Relaxed point defects in LaTiBiO6 (P312)

Each is one defect in a periodic cell, named by the atoms that it adds and removes. Nearby atoms may have rearranged, and its site needn't be the most stable one. Unless it was free, the lattice is the bulk crystal's, which may come from another functional.

One O vacancy (Bi8La8O47Ti8), relaxed in r2SCAN+rVV10:
71
Lattice="0 0 -10.3009 -5.3493 -9.2653 0 -5.3493 9.2653 0" pbc="T T T"
La -5.284 0.439 -10.278
La -7.833 4.267 -10.261
La -5.356 -8.891 -10.234
O -3.098 -3.017 -8.953
O -6.217 -1.335 -8.895
O -6.469 2.052 -8.885
O -5.785 4.612 -8.904
O -6.092 7.777 -8.851
O -8.569 -2.994 -8.829
O -3.241 -0.091 -8.848
O -3.841 2.745 -8.818
O -6.323 -7.272 -8.657
O -8.747 0.008 -8.729
O -3.907 -6.276 -8.615
Bi -5.178 -3.194 -8.082
Ti -2.494 -1.603 -7.933
Ti -7.721 -1.476 -7.825
Bi -5.086 6.236 -7.836
Bi -2.702 1.532 -7.554
Bi -8.035 1.605 -7.587
Ti -5.356 3.138 -7.503
Ti -5.318 -6.327 -7.161
O -4.049 -1.964 -6.763
O -6.748 -2.581 -6.592
O -9.347 -1.822 -6.561
O -7.215 0.023 -6.556
O -4.575 1.618 -6.588
O -7.028 3.16 -6.554
O -4.504 4.543 -6.609
O -6.768 6.541 -6.611
O -7.088 -6.133 -6.475
O -4.684 -4.774 -6.454
O -1.93 -0.054 -6.522
O -4.455 -7.686 -6.319
La -2.703 -4.175 -5.158
La -5.275 -0.505 -5.202
La -7.894 -4.128 -5.14
La -5.32 8.832 -5.118
O -6.06 1.62 -3.776
O -3.55 3.149 -3.762
O -6.025 -7.604 -3.655
O -3.571 -6.136 -3.67
O -3.896 -2.642 -3.681
O -1.325 -1.824 -3.693
O -3.401 -0.017 -3.661
O -6.088 4.551 -3.72
O -3.86 6.582 -3.678
O -6.043 -4.732 -3.573
O -6.635 -1.887 -3.647
O -8.736 -0.064 -3.649
Ti -5.236 3.091 -2.875
Bi -7.889 1.549 -2.711
Bi -2.523 1.601 -2.71
Ti -5.187 -6.15 -2.607
Bi -5.517 6.216 -2.479
Bi -5.475 -3.084 -2.362
Ti -2.832 -1.48 -2.378
Ti -8.149 -1.523 -2.348
O -7.276 -0.102 -1.466
O -1.968 -0.072 -1.464
O -4.159 2.02 -1.477
O -6.72 2.772 -1.511
O -4.764 4.591 -1.481
O -6.78 -6.434 -1.389
O -7.32 -3.009 -1.361
O -1.968 -2.982 -1.436
O -9.497 1.926 -1.386
O -4.456 7.697 -1.373
O -4.63 -4.658 -1.31
O -4.448 -1.533 -1.341
La -2.981 4.277 -0.116
